Relaxed structures: P4/mmm MnPt(110) on I41/amd TiO2(112)

2 cells of MnPt(110) on 1 of TiO2(112), with [1-1-1] along [1-10]; the film is strained by +4.9% and −4.4% in the plane and −0.2% along its normal. The learned potential PET-MAD placed the film on the substrate, for up to three pairs of terminations. DFT then relaxed up to 6 Å on each side of the interface, with the rest of the substrate held and the rest of the film rigid, and the same atoms of each slab alone.

The interface (12 Mn, 32 O, 12 Pt and 16 Ti atoms), relaxed in r2SCAN+rVV10:
72
Lattice="5.3533 0 0 0 5.4594 0 0 0 43.2" pbc="T T F"
O 5.276 2.22 6.833
O 4.09 4.95 6.834
Ti 4.228 1.005 7.82
Ti 5.136 3.733 7.819
O 0.067 0.151 8.813
O 3.947 2.88 8.814
O 2.679 0.786 9.075
O 1.334 3.515 9.076
Ti 2.595 2.453 10.102
Ti 1.419 5.182 10.099
O 1.326 1.464 11.067
O 2.688 4.193 11.069
O 3.99 2.121 11.452
O 0.023 4.851 11.451
Ti 0 1.102 12.413
Ti 4.015 3.832 12.413
O 4.015 0.102 13.386
O 0 2.831 13.386
O 1.338 0.79 13.774
O 2.677 3.52 13.774
Ti 1.338 2.519 14.746
Ti 2.677 5.249 14.746
O 2.677 1.519 15.719
O 1.338 4.249 15.719
O 0 2.208 16.106
O 4.015 4.937 16.106
Ti 4.015 1.207 17.079
Ti 0 3.937 17.079
O 0 0.207 18.052
O 4.015 2.937 18.052
O 2.677 0.895 18.439
O 1.338 3.625 18.439
Ti 2.677 2.625 19.412
Ti 1.338 5.354 19.412
O 1.313 1.628 20.362
O 2.701 4.36 20.36
O 3.991 2.287 20.772
O 0.021 5.017 20.772
Ti 5.325 1.307 21.728
Ti 4.04 4.043 21.721
O 5.278 2.988 22.749
O 4.083 0.257 22.756
O 1.35 1.055 23.031
O 2.658 3.786 23.02
Ti 2.605 0.083 24.01
Ti 1.411 2.818 23.976
O 2.945 1.829 24.686
O 1.057 4.554 24.671
Mn 3.461 2.092 26.469
Mn 0.615 4.688 26.488
Pt 0.729 2.031 26.689
Pt 3.342 4.799 26.677
Pt 2.005 0.646 28.61
Mn 4.693 0.651 28.551
Mn 2.028 3.382 28.561
Pt 4.691 3.374 28.584
Pt 0.677 2.019 30.585
Mn 3.352 2.01 30.558
Mn 0.687 4.743 30.559
Pt 3.366 4.736 30.578
Pt 2.022 0.644 32.561
Mn 4.699 0.644 32.561
Mn 2.022 3.373 32.561
Pt 4.699 3.373 32.561
Pt 0.684 2.009 34.554
Mn 3.361 2.009 34.554
Mn 0.684 4.738 34.554
Pt 3.361 4.738 34.554
Pt 2.022 0.644 36.547
Mn 4.699 0.644 36.547
Mn 2.022 3.373 36.547
Pt 4.699 3.373 36.547

The strained slab of P4/mmm MnPt(110) alone (12 Mn and 12 Pt atoms), relaxed in r2SCAN+rVV10:
24
Lattice="5.3533 0 0 0 5.4594 0 0 0 23.04" pbc="T T F"
Mn 3.351 2.01 6.471
Mn 0.675 4.74 6.471
Pt 0.675 2.01 6.624
Pt 3.351 4.74 6.624
Pt 2.013 0.645 8.547
Mn 4.689 0.646 8.515
Mn 2.013 3.375 8.515
Pt 4.69 3.375 8.547
Pt 0.675 2.01 10.527
Mn 3.351 2.01 10.527
Mn 0.675 4.74 10.527
Pt 3.351 4.74 10.527
Pt 2.013 0.646 12.517
Mn 4.689 0.646 12.517
Mn 2.013 3.375 12.517
Pt 4.689 3.375 12.517
Pt 0.674 2.01 14.51
Mn 3.351 2.01 14.51
Mn 0.674 4.74 14.51
Pt 3.351 4.74 14.51
Pt 2.013 0.646 16.503
Mn 4.689 0.646 16.503
Mn 2.013 3.375 16.503
Pt 4.689 3.375 16.503
